Relaxed point defects in TlK3Pr4Te8 (R-3m)

Each is one defect in a periodic cell, named by the atoms that it adds and removes. Nearby atoms may have rearranged, and its site needn't be the most stable one. Unless it was free, the lattice is the bulk crystal's, which may come from another functional.

One Tl vacancy (K12Pr16Te32Tl3), relaxed in r2SCAN+rVV10:
63
Lattice="-9.2028 -5.3132 8.1088 0 10.6265 8.1088 -18.4056 10.6265 8.1088" pbc="T T T"
Te -4.596 2.653 2.277
Pr -4.601 -2.657 4.054
Pr -6.898 1.322 4.054
Pr -9.203 5.313 4.054
Pr -4.594 5.313 4.054
Pr 0 5.313 4.054
Te -6.895 3.981 5.848
Te -4.615 0.007 5.867
Te -2.314 3.993 5.867
K -11.466 -1.393 8.109
K -6.939 -1.393 8.109
K -9.203 2.641 8.101
Tl -13.804 2.657 8.109
Tl -4.601 2.657 8.109
K -11.517 6.649 8.101
K -6.889 6.649 8.101
K -16.142 6.706 8.109
K -2.263 6.706 8.109
K -13.879 10.626 8.109
Tl -9.203 10.626 8.109
K -4.527 10.626 8.109
Te -9.203 5.313 10.329
Te -16.098 1.332 10.369
Te -11.517 1.32 10.35
Te -18.406 5.32 10.386
Te -13.818 5.306 10.35
Te -20.689 9.308 10.41
Te -16.122 9.308 10.41
Te -11.504 9.314 10.35
Te -6.902 9.314 10.35
Te -18.406 13.263 10.41
Te -13.81 13.28 10.386
Te -9.203 13.275 10.369
Pr -11.489 3.993 12.15
Pr -6.917 3.993 12.15
Pr -9.203 7.953 12.15
Pr -20.71 3.992 12.163
Pr -16.101 3.992 12.163
Pr -18.406 7.987 12.177
Pr -13.804 7.97 12.163
Pr -20.692 11.946 12.177
Pr -16.12 11.946 12.177
Pr -11.507 11.948 12.163
Pr -13.812 15.94 12.163
Te -13.799 2.66 13.94
Te -9.203 2.676 13.916
Te -11.486 6.632 13.916
Te -6.919 6.632 13.916
Te -9.203 10.62 13.94
Te -18.406 2.665 13.957
Te -20.707 6.626 13.976
Te -16.104 6.626 13.976
Te -18.406 10.626 13.997
Te -13.79 10.634 13.976
Te -16.092 14.62 13.976
Te -11.511 14.607 13.957
K -20.72 9.29 16.225
K -16.092 9.29 16.225
K -18.406 13.298 16.225
Te -25.294 11.946 18.459
Te -20.714 11.959 18.478
Te -22.993 15.932 18.459
Te -23.013 13.286 22.049
